Relaxed structures: P63/mmc Ti2AlN(0001) on Fm-3m MgO(100)

6 cells of Ti2AlN(0001) on 5 of MgO(100), with [11-20] along [011]; the film is strained by −0.5% and −4.3% in the plane and +1.5% along its normal. The learned potential PET-MAD placed the film on the substrate, for up to three pairs of terminations. DFT then relaxed up to 6 Å on each side of the interface, with the rest of the substrate held and the rest of the film rigid, and the same atoms of each slab alone.

The interface (12 Al, 45 Mg, 12 N, 45 O and 24 Ti atoms), relaxed in r2SCAN+rVV10:
138
Lattice="2.9591 0 0 0 14.7953 0 0 0 44.8" pbc="T T F"
Mg 2.956 0 6.94
O 1.477 1.479 6.924
Mg 2.956 2.959 6.94
O 1.477 4.438 6.924
Mg 2.956 5.918 6.94
O 1.477 7.398 6.924
Mg 2.956 8.877 6.94
O 1.477 10.357 6.924
Mg 2.956 11.836 6.94
O 1.477 13.316 6.924
O 2.956 -0.001 9.047
Mg 1.477 1.479 9.028
O 2.956 2.958 9.047
Mg 1.477 4.438 9.028
O 2.956 5.918 9.047
Mg 1.477 7.398 9.028
O 2.956 8.877 9.047
Mg 1.477 10.357 9.028
O 2.956 11.836 9.047
Mg 1.477 13.316 9.028
Mg 2.957 0 11.123
O 1.478 1.479 11.14
Mg 2.957 2.959 11.123
O 1.478 4.438 11.14
Mg 2.957 5.918 11.123
O 1.478 7.397 11.14
Mg 2.957 8.877 11.123
O 1.478 10.356 11.14
Mg 2.957 11.836 11.123
O 1.478 13.315 11.14
O 0 0 13.223
Mg 1.48 1.479 13.223
O 0 2.959 13.223
Mg 1.48 4.439 13.223
O 0 5.918 13.223
Mg 1.48 7.398 13.223
O 0 8.877 13.223
Mg 1.48 10.357 13.223
O 0 11.836 13.223
Mg 1.48 13.316 13.223
Mg 0 0 15.315
O 1.48 1.479 15.315
Mg 0 2.959 15.315
O 1.48 4.439 15.315
Mg 0 5.918 15.315
O 1.48 7.398 15.315
Mg 0 8.877 15.315
O 1.48 10.357 15.315
Mg 0 11.836 15.315
O 1.48 13.316 15.315
O 0 0 17.407
Mg 1.48 1.479 17.407
O 0 2.959 17.407
Mg 1.48 4.439 17.407
O 0 5.918 17.407
Mg 1.48 7.398 17.407
O 0 8.877 17.407
Mg 1.48 10.357 17.407
O 0 11.836 17.407
Mg 1.48 13.316 17.407
Mg 0 0 19.508
O 1.48 1.48 19.518
Mg 0 2.96 19.509
O 1.48 4.422 19.516
Mg 0 5.917 19.513
O 1.48 7.387 19.502
Mg 0 8.877 19.509
O 1.48 10.366 19.501
Mg 0 11.836 19.512
O 1.48 13.332 19.515
O 0 0.03 21.641
Mg 1.479 1.481 21.608
O 0 2.931 21.645
Mg 1.479 4.438 21.62
O 0 5.887 21.607
Mg 1.48 7.404 21.607
O 0 8.876 21.575
Mg 1.48 10.352 21.609
O 0 11.865 21.603
Mg 1.479 13.312 21.615
Mg 0 2.993 23.736
O 1.479 4.392 23.736
Mg 0 5.91 23.718
O 1.479 7.392 23.661
Mg 0 8.877 23.718
O 1.479 10.361 23.66
Mg 0 11.851 23.725
O 1.479 13.36 23.722
Mg 0 14.756 23.718
O 1.48 1.48 23.927
Ti 2.959 1.455 26.21
Ti 1.479 4.083 26.183
Ti 1.48 13.653 26.217
Ti 1.48 8.89 26.522
Ti 0 6.49 26.566
Ti 0 11.236 26.582
N 1.479 2.303 27.335
N 0 14.593 27.437
N 0 4.754 27.533
N 1.48 12.134 27.627
N 1.48 7.235 27.7
N 0 9.658 27.76
Ti 1.48 0.646 28.595
Ti 0 3.069 28.611
Ti 0 13.009 28.723
Ti 1.48 5.522 28.775
Ti 0 8.023 28.866
Ti 1.48 10.512 28.873
Al 2.959 1.421 31.022
Al 1.479 3.887 31.022
Al 2.959 6.353 31.022
Al 1.479 8.818 31.022
Al 2.959 11.284 31.022
Al 1.479 13.75 31.022
Ti 1.481 0.611 33.25
Ti 0.001 3.076 33.25
Ti 1.481 5.542 33.25
Ti 0.001 8.008 33.25
Ti 1.481 10.474 33.25
Ti 0.001 12.94 33.25
N 1.482 2.264 34.438
N 0.002 4.729 34.438
N 1.482 7.195 34.438
N 0.002 9.661 34.438
N 1.482 12.127 34.438
N 0.002 14.593 34.438
Ti 0.004 1.449 35.627
Ti 1.483 3.915 35.627
Ti 0.004 6.381 35.627
Ti 1.483 8.847 35.627
Ti 0.004 11.313 35.627
Ti 1.483 13.779 35.627
Al 1.488 0.649 37.877
Al 0.009 3.115 37.877
Al 1.488 5.58 37.877
Al 0.009 8.046 37.877
Al 1.488 10.512 37.877
Al 0.009 12.978 37.877

The strained slab of P63/mmc Ti2AlN(0001) alone (12 Al, 12 N and 24 Ti atoms), relaxed in r2SCAN+rVV10:
48
Lattice="2.9591 0 0 0 14.7953 0 0 0 25.6" pbc="T T F"
Ti 0.001 1.458 7.069
Ti 1.48 3.923 7.069
Ti 0.001 6.389 7.069
Ti 1.48 8.855 7.069
Ti 0.001 11.321 7.069
Ti 1.48 13.787 7.069
N 1.48 2.278 8.234
N 0.001 4.744 8.234
N 1.48 7.21 8.234
N 0.001 9.676 8.234
N 1.48 12.142 8.234
N 0.001 14.608 8.234
Ti 1.48 0.632 9.419
Ti 0.001 3.098 9.419
Ti 1.48 5.563 9.419
Ti 0.001 8.029 9.419
Ti 1.48 10.495 9.419
Ti 0.001 12.961 9.419
Al 0 1.423 11.679
Al 1.479 3.889 11.679
Al 0 6.355 11.679
Al 1.479 8.821 11.679
Al 0 11.287 11.679
Al 1.479 13.753 11.679
Ti 1.481 0.613 13.907
Ti 0.001 3.079 13.907
Ti 1.481 5.545 13.907
Ti 0.001 8.011 13.907
Ti 1.481 10.477 13.907
Ti 0.001 12.943 13.907
N 1.482 2.266 15.095
N 0.002 4.732 15.095
N 1.482 7.198 15.095
N 0.002 9.664 15.095
N 1.482 12.13 15.095
N 0.002 14.595 15.095
Ti 0.004 1.452 16.285
Ti 1.483 3.918 16.285
Ti 0.004 6.383 16.285
Ti 1.483 8.849 16.285
Ti 0.004 11.315 16.285
Ti 1.483 13.781 16.285
Al 1.488 0.651 18.534
Al 0.009 3.117 18.534
Al 1.488 5.583 18.534
Al 0.009 8.049 18.534
Al 1.488 10.515 18.534
Al 0.009 12.981 18.534

The interface (12 Al, 45 Mg, 12 N, 45 O and 24 Ti atoms), relaxed in r2SCAN+rVV10:
138
Lattice="2.9591 0 0 0 14.7953 0 0 0 44.8" pbc="T T F"
Mg 2.956 0 6.866
O 1.477 1.479 6.85
Mg 2.956 2.959 6.866
O 1.477 4.438 6.85
Mg 2.956 5.918 6.866
O 1.477 7.398 6.85
Mg 2.956 8.877 6.866
O 1.477 10.357 6.85
Mg 2.956 11.836 6.866
O 1.477 13.316 6.85
O 2.956 -0.001 8.973
Mg 1.477 1.479 8.954
O 2.956 2.958 8.973
Mg 1.477 4.438 8.954
O 2.956 5.918 8.973
Mg 1.477 7.398 8.954
O 2.956 8.877 8.973
Mg 1.477 10.357 8.954
O 2.956 11.836 8.973
Mg 1.477 13.316 8.954
Mg 2.957 0 11.049
Mg 2.957 2.959 11.049
Mg 2.957 5.918 11.049
Mg 2.957 8.877 11.049
Mg 2.957 11.836 11.049
O 1.478 1.479 11.066
O 1.478 4.438 11.066
O 1.478 7.397 11.066
O 1.478 10.356 11.066
O 1.478 13.315 11.066
O 0 0 13.149
Mg 1.48 1.479 13.149
O 0 2.959 13.149
Mg 1.48 4.439 13.149
O 0 5.918 13.149
Mg 1.48 7.398 13.149
O 0 8.877 13.149
Mg 1.48 10.357 13.149
O 0 11.836 13.149
Mg 1.48 13.316 13.149
Mg 0 0 15.241
O 1.48 1.479 15.241
Mg 0 2.959 15.241
O 1.48 4.439 15.241
Mg 0 5.918 15.241
O 1.48 7.398 15.241
Mg 0 8.877 15.241
O 1.48 10.357 15.241
Mg 0 11.836 15.241
O 1.48 13.316 15.241
O 0 0 17.334
Mg 1.48 1.479 17.334
O 0 2.959 17.334
Mg 1.48 4.439 17.334
O 0 5.918 17.334
Mg 1.48 7.398 17.334
O 0 8.877 17.334
Mg 1.48 10.357 17.334
O 0 11.836 17.334
Mg 1.48 13.316 17.334
Mg 0 -0.001 19.435
O 1.48 1.481 19.444
Mg 0 2.962 19.435
O 1.48 4.412 19.444
Mg 0 5.92 19.435
O 1.48 7.392 19.414
Mg 0 8.879 19.426
O 1.48 10.365 19.415
Mg 0 11.834 19.435
O 1.48 13.342 19.444
Mg 1.479 1.482 21.512
O 0 5.907 21.496
Mg 1.48 7.399 21.515
O 0 8.88 21.495
Mg 1.48 10.358 21.519
O 0 11.848 21.501
Mg 1.48 13.309 21.55
O 0 0.057 21.608
O 0 2.905 21.616
Mg 1.48 4.447 21.553
O 1.479 4.462 23.584
Mg 0 5.947 23.62
O 1.479 7.396 23.577
Mg 0 8.876 23.607
O 1.479 10.359 23.591
Mg 0 11.813 23.63
O 1.479 13.304 23.578
Mg 0 14.696 23.743
Mg 0 3.067 23.763
O 1.479 1.463 24.14
Al 1.479 1.497 26.096
Al 0 3.841 26.66
Al 1.48 6.431 26.652
Al 1.479 11.294 26.678
Al 2.959 13.698 26.666
Al 2.959 8.828 26.775
Ti 2.959 0.673 28.763
Ti 1.479 3.121 28.875
Ti 0 5.581 28.883
Ti 1.479 8.035 28.947
Ti 0 10.509 28.93
Ti 1.479 12.969 28.9
N 0 2.292 30.04
N 1.479 14.65 30.016
N 1.479 4.756 30.075
N 0 7.222 30.119
N 1.479 9.698 30.124
N 0 12.173 30.1
Ti 1.479 1.484 31.22
Ti 2.959 13.842 31.243
Ti 0 3.943 31.258
Ti 1.479 6.401 31.288
Ti 0 8.88 31.302
Ti 1.479 11.362 31.292
Al 0 0.7 33.512
Al 1.48 3.166 33.512
Al 0 5.632 33.512
Al 1.48 8.098 33.512
Al 0 10.563 33.512
Al 1.48 13.029 33.512
Ti 1.478 1.507 35.748
Ti 2.958 3.973 35.748
Ti 1.478 6.439 35.748
Ti 2.958 8.905 35.748
Ti 1.478 11.371 35.748
Ti 2.958 13.837 35.748
N 2.956 2.322 36.935
N 1.477 4.788 36.935
N 2.956 7.253 36.935
N 1.477 9.719 36.935
N 2.956 12.185 36.935
N 1.477 14.651 36.935
Ti 2.955 0.671 38.124
Ti 1.475 3.137 38.124
Ti 2.955 5.603 38.124
Ti 1.475 8.069 38.124
Ti 2.955 10.534 38.124
Ti 1.475 13 38.124

The strained slab of P63/mmc Ti2AlN(0001) alone (12 Al, 12 N and 24 Ti atoms), relaxed in r2SCAN+rVV10:
48
Lattice="2.9591 0 0 0 14.7953 0 0 0 25.6" pbc="T T F"
Al 1.478 1.448 7.044
Al 2.958 3.914 7.044
Al 1.478 6.38 7.044
Al 2.958 8.845 7.044
Al 1.478 11.312 7.044
Al 2.958 13.777 7.044
Ti 2.958 0.646 9.29
Ti 1.478 3.112 9.29
Ti 2.958 5.578 9.29
Ti 1.478 8.044 9.29
Ti 2.958 10.509 9.29
Ti 1.478 12.975 9.29
N 2.958 2.298 10.494
N 1.479 4.764 10.494
N 2.958 7.23 10.494
N 1.479 9.696 10.494
N 2.958 12.162 10.494
N 1.479 14.627 10.494
Ti 1.479 1.486 11.679
Ti 2.958 3.952 11.679
Ti 1.479 6.418 11.679
Ti 2.959 8.883 11.679
Ti 1.479 11.349 11.679
Ti 2.958 13.815 11.679
Al 0 0.689 13.922
Al 1.48 3.155 13.922
Al 0 5.621 13.922
Al 1.48 8.087 13.922
Al 0 10.553 13.922
Al 1.48 13.019 13.922
Ti 1.478 1.496 16.158
Ti 2.958 3.962 16.158
Ti 1.478 6.428 16.158
Ti 2.958 8.894 16.158
Ti 1.478 11.36 16.158
Ti 2.958 13.826 16.158
N 2.957 2.311 17.345
N 1.477 4.777 17.345
N 2.957 7.243 17.345
N 1.477 9.709 17.345
N 2.957 12.174 17.345
N 1.477 14.64 17.345
Ti 2.955 0.66 18.535
Ti 1.475 3.126 18.535
Ti 2.955 5.592 18.535
Ti 1.475 8.058 18.535
Ti 2.955 10.524 18.535
Ti 1.475 12.99 18.535
